Relaxed structures: Fm-3m ErSb(100) on Fm-3m LiH(100)

4 cells of ErSb(100) on 9 of LiH(100), with [01-1] along [011]; the film is strained by −2.2% and −2.2% in the plane and +0.5% along its normal. The learned potential PET-MAD placed the film on the substrate, for up to three pairs of terminations. DFT then relaxed up to 6 Å on each side of the interface, with the rest of the substrate held and the rest of the film rigid, and the same atoms of each slab alone.

The interface (16 Er, 81 H, 81 Li and 16 Sb atoms), relaxed in r2SCAN+rVV10:
194
Lattice="8.4661 0 0 0 8.4661 0 0 0 43.2" pbc="T T F"
H 1.411 1.412 7.468
H 4.234 1.412 7.468
H 7.056 1.412 7.468
Li 2.821 2.821 7.531
Li 5.643 2.821 7.531
Li 8.465 2.821 7.531
H 1.411 4.234 7.468
H 4.234 4.234 7.468
H 7.056 4.234 7.468
Li 2.821 5.643 7.531
Li 5.643 5.643 7.531
Li 8.465 5.643 7.531
H 1.411 7.056 7.468
H 4.234 7.056 7.468
H 7.056 7.056 7.468
Li 2.821 8.465 7.531
Li 5.643 8.465 7.531
Li 8.465 8.465 7.531
H 0.001 0.001 9.454
H 2.823 0.001 9.454
H 5.645 0.001 9.454
Li 1.409 1.412 9.451
Li 4.231 1.412 9.451
Li 7.053 1.412 9.451
H 0.001 2.823 9.454
H 2.823 2.823 9.454
H 5.645 2.823 9.454
Li 1.409 4.234 9.451
Li 4.231 4.234 9.451
Li 7.053 4.234 9.451
H 0.001 5.645 9.454
H 2.823 5.645 9.454
H 5.645 5.645 9.454
Li 1.409 7.056 9.451
Li 4.231 7.056 9.451
Li 7.053 7.056 9.451
Li 0 0 11.433
Li 2.822 0 11.433
Li 5.644 0 11.433
H 1.411 1.411 11.433
H 4.233 1.411 11.433
H 7.055 1.411 11.433
Li 0 2.822 11.433
Li 2.822 2.822 11.433
Li 5.644 2.822 11.433
H 1.411 4.233 11.433
H 4.233 4.233 11.433
H 7.055 4.233 11.433
Li 0 5.644 11.433
Li 2.822 5.644 11.433
Li 5.644 5.644 11.433
H 1.411 7.055 11.433
H 4.233 7.055 11.433
H 7.055 7.055 11.433
H 0 0 13.428
H 2.822 0 13.428
H 5.644 0 13.428
Li 1.411 1.411 13.428
Li 4.233 1.411 13.428
Li 7.055 1.411 13.428
H 0 2.822 13.428
H 2.822 2.822 13.428
H 5.644 2.822 13.428
Li 1.411 4.233 13.428
Li 4.233 4.233 13.428
Li 7.055 4.233 13.428
H 0 5.644 13.428
H 2.822 5.644 13.428
H 5.644 5.644 13.428
Li 1.411 7.055 13.428
Li 4.233 7.055 13.428
Li 7.055 7.055 13.428
Li 0 0 15.424
Li 2.822 0 15.424
Li 5.644 0 15.424
H 1.411 1.411 15.424
H 4.233 1.411 15.424
H 7.055 1.411 15.424
Li 0 2.822 15.424
Li 2.822 2.822 15.424
Li 5.644 2.822 15.424
H 1.411 4.233 15.424
H 4.233 4.233 15.424
H 7.055 4.233 15.424
Li 0 5.644 15.424
Li 2.822 5.644 15.424
Li 5.644 5.644 15.424
H 1.411 7.055 15.424
H 4.233 7.055 15.424
H 7.055 7.055 15.424
H 0 0 17.419
H 2.822 0 17.419
H 5.644 0 17.419
Li 1.411 1.411 17.419
Li 4.233 1.411 17.419
Li 7.055 1.411 17.419
H 0 2.822 17.419
H 2.822 2.822 17.419
H 5.644 2.822 17.419
Li 1.411 4.233 17.419
Li 4.233 4.233 17.419
Li 7.055 4.233 17.419
H 0 5.644 17.419
H 2.822 5.644 17.419
H 5.644 5.644 17.419
Li 1.411 7.055 17.419
Li 4.233 7.055 17.419
Li 7.055 7.055 17.419
Li 2.823 2.821 19.343
Li 0.007 0.007 19.401
Li 5.638 0.007 19.401
H 1.435 1.435 19.417
H 4.21 1.435 19.417
H 7.056 1.425 19.388
Li 5.647 2.822 19.415
Li 8.464 2.822 19.415
H 1.435 4.209 19.417
H 4.21 4.209 19.417
H 7.056 4.22 19.388
Li 0.007 5.638 19.4
Li 2.822 5.646 19.415
Li 5.638 5.637 19.401
H 1.425 7.055 19.388
H 4.219 7.055 19.388
H 7.055 7.055 19.359
Li 2.822 8.463 19.415
H 0.035 0.035 21.322
H 5.61 0.035 21.322
H 0.035 5.61 21.322
H 5.61 5.61 21.322
Li 7.055 7.056 21.273
H 2.823 0.064 21.431
Li 1.411 1.41 21.384
Li 4.235 1.41 21.383
Li 7.057 1.425 21.408
H 0.067 2.823 21.431
H 5.58 2.823 21.431
Li 1.412 4.233 21.381
Li 4.234 4.233 21.383
Li 7.057 4.222 21.407
H 2.822 5.577 21.431
Li 1.423 7.054 21.408
Li 4.22 7.054 21.408
H 2.824 2.82 21.747
H 7.055 7.057 23.023
H 7.057 1.367 23.226
H 7.056 4.281 23.224
H 1.365 7.056 23.225
H 4.28 7.055 23.225
Li 5.742 5.743 23.309
Li 8.368 5.744 23.312
Li 5.742 8.37 23.309
Li 8.37 8.371 23.309
Li 5.793 2.828 23.63
Li 8.329 2.829 23.634
Li 2.821 5.778 23.636
Li 2.821 8.314 23.628
Li 2.842 2.778 23.865
H 1.205 1.199 24.075
H 4.44 1.205 24.071
H 1.185 4.46 24.09
H 4.457 4.451 24.083
Sb 7.056 7.062 26.088
Sb 7.057 2.825 26.287
Sb 2.824 7.059 26.287
Er 0.734 0.735 26.385
Er 4.914 0.736 26.387
Er 0.73 4.92 26.383
Er 4.918 4.919 26.384
Sb 2.824 2.829 26.519
Er 7.058 2.827 29.392
Er 2.824 7.059 29.392
Er 7.057 7.06 29.356
Sb 0.701 0.703 29.456
Sb 4.947 0.704 29.456
Er 2.824 2.827 29.463
Sb 0.701 4.95 29.456
Sb 4.948 4.95 29.456
Sb 2.825 2.825 32.464
Sb 7.058 2.825 32.464
Sb 2.825 7.059 32.464
Sb 7.058 7.059 32.464
Er 0.709 0.708 32.553
Er 4.942 0.708 32.553
Er 0.709 4.941 32.553
Er 4.942 4.941 32.553
Er 2.823 2.828 35.469
Er 7.056 2.828 35.469
Er 2.823 7.061 35.469
Er 7.056 7.061 35.469
Sb 0.707 0.711 35.772
Sb 4.94 0.711 35.772
Sb 0.707 4.944 35.772
Sb 4.94 4.944 35.772

The strained slab of Fm-3m ErSb(100) alone (16 Er and 16 Sb atoms), relaxed in r2SCAN+rVV10:
32
Lattice="8.4661 0 0 0 8.4661 0 0 0 23.04" pbc="T T F"
Sb 2.828 2.825 6.775
Sb 7.061 2.825 6.775
Sb 2.828 7.058 6.775
Sb 7.061 7.058 6.775
Er 0.711 0.708 7.047
Er 4.944 0.708 7.047
Er 0.711 4.941 7.047
Er 4.944 4.941 7.047
Er 2.829 2.822 9.929
Er 7.063 2.822 9.929
Er 2.829 7.056 9.929
Er 7.063 7.056 9.929
Sb 0.713 0.706 10.042
Sb 4.946 0.706 10.042
Sb 0.713 4.939 10.042
Sb 4.946 4.939 10.042
Sb 2.831 2.818 13.024
Sb 7.064 2.818 13.024
Sb 2.831 7.051 13.024
Sb 7.064 7.051 13.024
Er 0.716 0.701 13.114
Er 4.949 0.701 13.114
Er 0.716 4.934 13.114
Er 4.949 4.934 13.114
Er 2.829 2.821 16.029
Er 7.062 2.821 16.029
Er 2.829 7.054 16.029
Er 7.062 7.054 16.029
Sb 0.713 0.704 16.332
Sb 4.946 0.704 16.332
Sb 0.713 4.936 16.332
Sb 4.946 4.936 16.332
